Relaxed structures from a DFT study of a vacancy of Ga paired with O in place of N at the 180° domain wall on (10-10) in wurtzite GaN

They can include metastable forms and reference structures, such as a clean host or a free molecule. Learned potentials proposed many of the starting structures, and made any amorphous part.

The defect with the wall at one place (Ga107N107O, charge -2), relaxed in r2SCAN+rVV10:
215
Lattice="10.3488 0 0 0 9.5308 0 0.0003 1.5883 24.8542" pbc="T T T"
N 2.858 2.294 0.973
Ga 4.838 2.294 0.984
N 8.031 2.294 0.973
Ga 10.012 2.294 0.983
N 2.858 5.472 0.972
Ga 4.838 5.472 0.984
N 8.031 5.472 0.972
Ga 10.012 5.472 0.983
N 2.858 8.648 0.973
Ga 4.838 8.648 0.984
N 8.031 8.648 0.973
Ga 10.012 8.648 0.985
N 0.288 0.706 1.869
Ga 2.23 0.706 1.856
N 5.463 0.706 1.87
Ga 7.404 0.706 1.856
N 0.289 3.883 1.865
Ga 2.23 3.883 1.854
N 5.463 3.883 1.868
Ga 7.404 3.883 1.855
N 0.288 7.06 1.869
Ga 2.23 7.06 1.856
N 5.463 7.06 1.87
Ga 7.404 7.06 1.856
N 2.862 0.706 3.695
Ga 4.808 0.706 3.713
N 8.036 0.706 3.695
Ga 9.983 0.706 3.711
N 2.862 3.883 3.693
Ga 4.808 3.883 3.711
N 8.036 3.883 3.693
Ga 9.982 3.883 3.706
N 2.862 7.06 3.695
Ga 4.808 7.06 3.713
N 8.036 7.06 3.695
Ga 9.983 7.06 3.712
N 0.275 2.297 4.606
Ga 2.226 2.295 4.619
N 5.449 2.295 4.612
Ga 7.399 2.295 4.62
N 0.275 5.469 4.606
Ga 2.226 5.471 4.619
N 5.449 5.471 4.612
Ga 7.399 5.471 4.62
N 0.275 8.648 4.61
Ga 2.226 8.648 4.621
N 5.449 8.648 4.614
Ga 7.4 8.648 4.621
N 2.861 2.295 6.442
N 8.033 2.296 6.443
N 2.861 5.471 6.442
N 8.033 5.469 6.443
N 2.86 8.648 6.446
N 8.036 8.648 6.442
Ga 4.811 2.295 6.462
Ga 9.983 2.3 6.454
Ga 4.811 5.47 6.462
Ga 9.982 5.465 6.454
Ga 4.811 8.648 6.465
Ga 9.986 8.648 6.462
N 0.27 0.715 7.345
N 0.27 7.05 7.345
Ga 2.216 0.707 7.375
N 5.451 0.709 7.359
Ga 7.401 0.704 7.38
N 0.273 3.883 7.362
Ga 2.222 3.883 7.377
N 5.449 3.883 7.364
Ga 7.399 3.883 7.381
Ga 2.216 7.058 7.375
N 5.451 7.057 7.359
Ga 7.401 7.062 7.38
N 2.859 0.713 9.189
Ga 4.813 0.705 9.216
N 8.05 0.701 9.191
Ga 9.982 0.729 9.207
N 2.865 3.883 9.191
Ga 4.816 3.883 9.223
N 8.039 3.883 9.198
Ga 9.989 3.883 9.228
Ga 9.982 7.036 9.207
N 2.859 7.053 9.189
Ga 4.813 7.06 9.216
N 8.05 7.065 9.191
O 0.384 8.648 9.826
N 0.28 2.286 10.112
Ga 2.224 2.296 10.13
N 5.455 2.293 10.114
Ga 7.403 2.287 10.133
N 0.28 5.48 10.112
Ga 2.224 5.469 10.13
N 5.455 5.473 10.114
Ga 7.403 5.479 10.133
Ga 2.262 8.648 10.127
N 5.433 8.648 10.092
Ga 7.413 8.648 10.167
N 2.883 2.296 11.938
N 8.04 2.301 11.946
N 2.883 5.469 11.938
N 8.04 5.465 11.946
N 2.882 8.648 11.931
N 7.955 8.648 11.925
Ga 9.989 2.246 12.001
Ga 4.811 2.286 11.983
Ga 4.811 5.479 11.983
Ga 9.989 5.519 12.001
Ga 4.842 8.648 11.979
N 0.248 3.883 12.822
Ga 2.216 3.883 12.814
N 5.445 3.883 12.845
Ga 7.428 3.883 12.829
Ga 2.16 7.074 12.812
Ga 7.495 7.106 12.818
Ga 2.16 10.222 12.812
Ga 7.495 10.19 12.818
N 0.28 6.99 12.888
N 5.443 7.049 12.852
N 5.443 10.248 12.852
N 0.28 10.306 12.888
Ga 0.324 7.061 14.742
Ga 0.324 10.236 14.742
Ga 0.328 3.883 14.758
N 2.317 3.883 14.77
Ga 5.515 3.883 14.78
N 7.493 3.883 14.783
N 2.339 7.074 14.791
Ga 5.522 7.058 14.767
N 7.497 7.057 14.785
N 2.339 10.222 14.791
Ga 5.522 10.239 14.767
N 7.497 10.24 14.785
Ga 2.941 2.285 15.629
Ga 8.133 2.292 15.646
Ga 2.941 5.481 15.629
Ga 8.133 5.473 15.646
Ga 2.96 8.648 15.645
Ga 8.14 8.648 15.636
N 4.89 2.297 15.679
N 10.064 2.305 15.698
N 4.89 5.469 15.679
N 10.064 5.461 15.698
N 4.909 8.648 15.681
N 10.069 8.648 15.694
Ga 0.37 2.297 17.499
N 2.318 2.297 17.507
Ga 5.543 2.294 17.496
N 7.488 2.295 17.511
Ga 0.37 5.468 17.499
N 2.318 5.469 17.507
Ga 5.543 5.471 17.496
N 7.488 5.47 17.511
Ga 0.374 8.648 17.492
N 2.321 8.648 17.519
Ga 5.551 8.648 17.495
N 7.494 8.648 17.51
Ga 2.953 3.883 18.4
N 4.903 3.883 18.427
Ga 8.131 3.883 18.404
N 10.079 3.883 18.44
Ga 2.953 7.059 18.401
N 4.905 7.06 18.425
Ga 8.133 7.06 18.402
N 10.081 7.059 18.432
Ga 2.953 10.238 18.401
N 4.905 10.237 18.425
Ga 8.133 10.236 18.401
N 10.081 10.238 18.431
Ga 5.542 3.883 20.247
Ga 0.368 7.059 20.249
Ga 5.542 7.059 20.246
Ga 0.368 10.237 20.249
Ga 5.542 10.237 20.246
Ga 0.368 3.883 20.254
N 2.318 3.883 20.259
N 7.491 3.883 20.26
N 2.318 7.058 20.26
N 7.492 7.059 20.258
N 2.318 10.238 20.26
N 7.492 10.237 20.258
Ga 2.959 2.295 21.155
N 4.906 2.294 21.176
Ga 8.134 2.294 21.154
N 10.08 2.293 21.181
Ga 2.959 5.471 21.155
N 4.906 5.471 21.176
Ga 8.134 5.471 21.154
N 10.08 5.472 21.181
Ga 2.959 8.648 21.152
N 4.906 8.648 21.175
Ga 8.134 8.648 21.153
N 10.08 8.648 21.178
Ga 0.365 2.294 23.013
N 2.306 2.294 23.003
Ga 5.539 2.294 23.011
N 7.48 2.294 23.002
Ga 0.365 5.472 23.013
N 2.306 5.471 23.003
Ga 5.539 5.471 23.011
N 7.48 5.471 23.002
Ga 0.365 8.648 23.011
N 2.307 8.648 23.001
Ga 5.539 8.648 23.01
N 7.48 8.648 23.001
Ga 2.932 3.883 23.883
N 4.912 3.883 23.898
Ga 8.106 3.883 23.882
N 10.086 3.883 23.899
Ga 2.932 7.06 23.882
N 4.912 7.06 23.898
Ga 8.106 7.06 23.882
N 10.086 7.061 23.899
Ga 2.932 10.236 23.882
N 4.912 10.237 23.898
Ga 8.106 10.236 23.883
N 10.087 10.236 23.9

The defect with the wall at one place (Ga107N107O, charge -2), relaxed in r2SCAN+rVV10:
215
Lattice="10.3488 0 0 0 9.5308 0 0.0003 1.5883 24.8542" pbc="T T T"
N 2.857 2.294 0.974
Ga 4.837 2.294 0.983
N 8.031 2.294 0.973
Ga 10.01 2.294 0.984
N 2.857 5.472 0.973
Ga 4.837 5.472 0.983
N 8.031 5.472 0.973
Ga 10.01 5.472 0.984
N 2.857 8.648 0.973
Ga 4.837 8.648 0.984
N 8.031 8.648 0.974
Ga 10.011 8.648 0.985
N 0.289 0.706 1.869
Ga 2.23 0.706 1.857
N 5.463 0.706 1.869
Ga 7.405 0.706 1.857
N 0.289 3.883 1.866
Ga 2.23 3.883 1.856
N 5.463 3.883 1.868
Ga 7.404 3.883 1.856
N 0.289 7.06 1.87
Ga 2.23 7.06 1.857
N 5.463 7.06 1.87
Ga 7.404 7.06 1.857
N 2.865 0.706 3.696
Ga 4.811 0.706 3.713
N 8.039 0.706 3.695
Ga 9.986 0.706 3.712
N 2.865 3.883 3.695
Ga 4.811 3.883 3.711
N 8.039 3.883 3.694
Ga 9.985 3.883 3.707
N 2.865 7.06 3.696
Ga 4.811 7.06 3.713
N 8.039 7.059 3.696
Ga 9.986 7.06 3.712
N 0.279 2.297 4.607
Ga 2.229 2.295 4.621
N 5.452 2.295 4.612
Ga 7.403 2.295 4.621
N 0.279 5.469 4.608
Ga 2.229 5.471 4.622
N 5.452 5.47 4.612
Ga 7.403 5.471 4.621
N 0.279 8.648 4.612
Ga 2.23 8.648 4.622
N 5.452 8.648 4.614
Ga 7.403 8.648 4.621
N 2.866 2.294 6.445
N 8.039 2.296 6.443
N 2.866 5.472 6.445
N 8.039 5.47 6.443
N 2.865 8.648 6.448
N 8.041 8.648 6.442
Ga 4.815 2.295 6.462
Ga 9.988 2.299 6.455
Ga 4.815 5.47 6.462
Ga 9.988 5.466 6.455
Ga 4.816 8.648 6.465
Ga 9.991 8.648 6.462
N 0.277 0.714 7.346
N 0.277 7.051 7.346
Ga 2.223 0.706 7.379
N 5.457 0.709 7.359
Ga 7.407 0.704 7.38
N 0.28 3.883 7.362
Ga 2.229 3.883 7.379
N 5.455 3.883 7.362
Ga 7.405 3.883 7.381
Ga 2.223 7.059 7.379
N 5.457 7.057 7.359
Ga 7.407 7.062 7.38
N 2.864 0.711 9.194
Ga 4.816 0.706 9.213
N 8.059 0.7 9.191
Ga 9.991 0.727 9.204
N 2.873 3.883 9.193
Ga 4.823 3.883 9.219
N 8.047 3.883 9.196
Ga 9.997 3.883 9.225
Ga 9.991 7.038 9.204
N 2.864 7.055 9.194
Ga 4.816 7.06 9.213
N 8.059 7.066 9.19
O 0.391 8.648 9.833
N 0.29 2.286 10.109
Ga 2.237 2.296 10.137
N 5.466 2.293 10.11
Ga 7.418 2.287 10.137
N 0.291 5.48 10.109
Ga 2.237 5.469 10.137
N 5.466 5.473 10.11
Ga 7.418 5.479 10.137
Ga 2.27 8.648 10.146
N 5.44 8.648 10.085
Ga 7.423 8.648 10.169
N 2.891 2.301 11.943
N 8.044 2.299 11.949
N 2.892 5.464 11.943
N 8.044 5.467 11.949
N 2.895 8.648 11.947
N 7.916 8.648 11.938
Ga 10.005 2.243 11.989
Ga 4.825 2.291 11.97
Ga 4.825 5.474 11.97
Ga 10.005 5.522 11.989
Ga 4.866 8.648 11.966
N 0.268 3.882 12.846
Ga 2.203 3.883 12.847
Ga 7.447 7.099 12.838
Ga 7.447 10.197 12.838
N 5.466 3.883 12.874
Ga 7.416 3.883 12.856
N 0.338 6.957 12.927
N 5.455 7.042 12.883
Ga 2.181 7.068 12.857
Ga 2.181 10.229 12.857
N 0.337 10.336 12.925
N 5.455 10.254 12.883
Ga 10.01 7.077 14.646
Ga 10.01 10.22 14.646
N 2.87 3.883 14.697
Ga 4.811 3.883 14.707
N 8.057 3.883 14.701
Ga 10.008 3.883 14.692
N 2.894 7.064 14.715
Ga 4.82 7.058 14.706
N 8.056 7.057 14.707
N 2.893 10.233 14.715
Ga 4.82 10.239 14.706
N 8.056 10.239 14.707
N 0.25 2.298 15.624
Ga 2.219 2.286 15.559
N 5.45 2.3 15.599
Ga 7.434 2.29 15.567
N 0.25 5.467 15.624
Ga 2.219 5.48 15.559
N 5.45 5.465 15.6
Ga 7.434 5.475 15.567
N 0.266 8.648 15.609
Ga 2.238 8.648 15.568
N 5.456 8.648 15.597
Ga 7.438 8.648 15.563
Ga 0.331 2.299 17.53
N 2.316 2.295 17.533
Ga 5.512 2.296 17.522
N 7.49 2.296 17.535
Ga 0.331 5.466 17.53
N 2.316 5.471 17.533
Ga 5.512 5.47 17.522
N 7.49 5.47 17.535
Ga 0.331 8.648 17.52
N 2.315 8.648 17.54
Ga 5.515 8.648 17.519
N 7.493 8.648 17.535
Ga 2.942 3.883 18.389
N 4.885 3.883 18.43
Ga 8.12 3.883 18.397
N 10.057 3.883 18.45
Ga 2.943 7.059 18.39
N 4.887 7.06 18.426
Ga 8.122 7.06 18.393
N 10.061 7.06 18.438
Ga 2.943 10.237 18.39
N 4.887 10.237 18.426
Ga 8.122 10.237 18.393
N 10.061 10.237 18.438
Ga 5.536 7.06 20.25
Ga 5.536 10.237 20.25
Ga 0.363 3.883 20.262
N 2.31 3.883 20.258
Ga 5.535 3.883 20.252
N 7.482 3.883 20.26
Ga 0.363 7.06 20.255
N 2.31 7.059 20.258
N 7.483 7.06 20.258
Ga 0.363 10.237 20.255
N 2.31 10.238 20.258
N 7.483 10.237 20.258
Ga 2.95 2.294 21.151
N 4.897 2.294 21.175
Ga 8.125 2.294 21.152
N 10.072 2.293 21.181
Ga 2.95 5.472 21.151
N 4.897 5.472 21.175
Ga 8.125 5.472 21.152
N 10.072 5.473 21.181
Ga 2.95 8.648 21.15
N 4.897 8.648 21.173
Ga 8.125 8.648 21.151
N 10.072 8.648 21.179
Ga 0.36 2.293 23.014
N 2.301 2.294 23.002
Ga 5.534 2.294 23.01
N 7.475 2.294 23.003
Ga 0.36 5.472 23.014
N 2.301 5.471 23.003
Ga 5.534 5.472 23.01
N 7.475 5.472 23.003
Ga 0.36 8.648 23.012
N 2.301 8.648 23.002
Ga 5.534 8.648 23.009
N 7.475 8.648 23.002
Ga 2.928 3.883 23.883
N 4.908 3.883 23.897
Ga 8.102 3.883 23.883
N 10.082 3.883 23.899
Ga 2.928 7.06 23.882
N 4.908 7.06 23.897
Ga 8.102 7.06 23.883
N 10.082 7.061 23.899
Ga 2.928 10.236 23.882
N 4.908 10.236 23.897
Ga 8.102 10.236 23.883
N 10.082 10.236 23.9
